Relaxed crystal structures

Ba3ZnOs2O9 (P-3m1), relaxed in r2SCAN:
{"group": "P-3m1", "cell": {"a": 5.712, "c": 7.002}, "sites": [["Ba", "1a", 0, 0, 0], ["Ba", "2d", "1/3", "2/3", 0.341], ["Zn", "1b", 0, 0, 0.5], ["Os", "2d", "1/3", "2/3", 0.8343], ["O", "3e", 0.5, 0, 0], ["O", "6i", 0.1733, 0.8267, 0.6769]]}

Ba3HfTi2O9 (P-3m1), relaxed in r2SCAN:
{"group": "P-3m1", "cell": {"a": 5.73, "c": 7.025}, "sites": [["Ba", "1a", 0, 0, 0], ["Ba", "2d", "1/3", "2/3", 0.3279], ["Hf", "1b", 0, 0, 0.5], ["Ti", "2d", "1/3", "2/3", 0.8366], ["O", "3e", 0.5, 0, 0], ["O", "6i", 0.1712, 0.8288, 0.6729]]}

Ba3CoTa2O9 (P-3m1), relaxed in r2SCAN:
{"group": "P-3m1", "cell": {"a": 5.771, "c": 7.113}, "sites": [["Ba", "1a", 0, 0, 0], ["Ba", "2d", "1/3", "2/3", 0.339], ["Co", "1b", 0, 0, 0.5], ["Ta", "2d", "1/3", "2/3", 0.8242], ["O", "3e", 0.5, 0, 0], ["O", "6i", 0.172, 0.828, 0.6757]]}

KBa2CrTa2O9 (P-3m1), relaxed in r2SCAN:
{"group": "P-3m1", "cell": {"a": 5.676, "c": 6.979}, "sites": [["K", "1a", 0, 0, 0], ["Ba", "2d", "1/3", "2/3", 0.3331], ["Cr", "1b", 0, 0, 0.5], ["Ta", "2d", "1/3", "2/3", 0.8265], ["O", "3e", 0.5, 0, 0], ["O", "6i", 0.169, 0.831, 0.6661]]}

Ba3Ta2VO9 (P-3m1), relaxed in r2SCAN:
{"group": "P-3m1", "cell": {"a": 5.77, "c": 7.091}, "sites": [["Ba", "1a", 0, 0, 0], ["Ba", "2d", "1/3", "2/3", 0.3376], ["V", "1b", 0, 0, 0.5], ["Ta", "2d", "1/3", "2/3", 0.8244], ["O", "3e", 0.5, 0, 0], ["O", "6i", 0.1711, 0.8289, 0.674]]}

Ba3Nb2VO9 (P-3m1), relaxed in r2SCAN:
{"group": "P-3m1", "cell": {"a": 5.763, "c": 7.069}, "sites": [["Ba", "1a", 0, 0, 0], ["Ba", "2d", "1/3", "2/3", 0.3346], ["V", "1b", 0, 0, 0.5], ["Nb", "2d", "1/3", "2/3", 0.8225], ["O", "3e", 0.5, 0, 0], ["O", "6i", 0.1699, 0.8301, 0.6712]]}

KBa2Nb2MoO9 (P-3m1), relaxed in r2SCANh:
{"group": "P-3m1", "cell": {"a": 5.738, "c": 7.029}, "sites": [["K", "1a", 0, 0, 0], ["Ba", "2d", "1/3", "2/3", 0.3299], ["Mo", "1b", 0, 0, 0.5], ["Nb", "2d", "1/3", "2/3", 0.8301], ["O", "3e", 0.5, 0, 0], ["O", "6i", 0.1719, 0.8281, 0.6696]]}

Ba3PdHf2O9 (P-3m1), relaxed in r2SCANh:
{"group": "P-3m1", "cell": {"a": 5.802, "c": 7.114}, "sites": [["Ba", "1a", 0, 0, 0], ["Ba", "2d", "1/3", "2/3", 0.3391], ["Pd", "1b", 0, 0, 0.5], ["Hf", "2d", "1/3", "2/3", 0.8297], ["O", "3e", 0.5, 0, 0], ["O", "6i", 0.1635, 0.8365, 0.663]]}

KBa2Ta2VO9 (P-3m1), relaxed in r2SCAN:
{"group": "P-3m1", "cell": {"a": 5.69, "c": 7.007}, "sites": [["K", "1a", 0, 0, 0], ["Ba", "2d", "1/3", "2/3", 0.3331], ["V", "1b", 0, 0, 0.5], ["Ta", "2d", "1/3", "2/3", 0.8279], ["O", "3e", 0.5, 0, 0], ["O", "6i", 0.1697, 0.8303, 0.667]]}

Ba3Nb2VO9 (P63mc), relaxed in r2SCAN:
{"group": "P6_3mc", "cell": {"a": 5.822, "c": 14.276}, "sites": [["Ba", "2a", 0, 0, 0.25], ["Ba", "2b", "1/3", "2/3", 0.1038], ["Ba", "2b", "1/3", "2/3", 0.4062], ["Nb", "2a", 0, 0, 0.0052], ["Nb", "2b", "1/3", "2/3", 0.8386], ["V", "2b", "1/3", "2/3", 0.6523], ["O", "6c", 0.5126, 0.4874, 0.251], ["O", "6c", 0.8367, 0.1633, 0.0766], ["O", "6c", 0.8345, 0.1655, 0.4157]]}

Ba3Nb2VO9 (P-3m1), relaxed in r2SCAN:
{"group": "P-3m1", "cell": {"a": 5.762, "c": 14.14}, "sites": [["Ba", "2c", 0, 0, 0.2413], ["Ba", "2d", "1/3", "2/3", 0.4135], ["Ba", "2d", "1/3", "2/3", 0.9228], ["Nb", "1a", 0, 0, 0], ["Nb", "1b", 0, 0, 0.5], ["V", "2d", "1/3", "2/3", 0.1673], ["Nb", "2d", "1/3", "2/3", 0.6741], ["O", "6i", 0.164, 0.836, 0.0827], ["O", "6i", 0.5026, 0.4974, 0.2535], ["O", "6i", 0.8345, 0.1655, 0.4186]]}
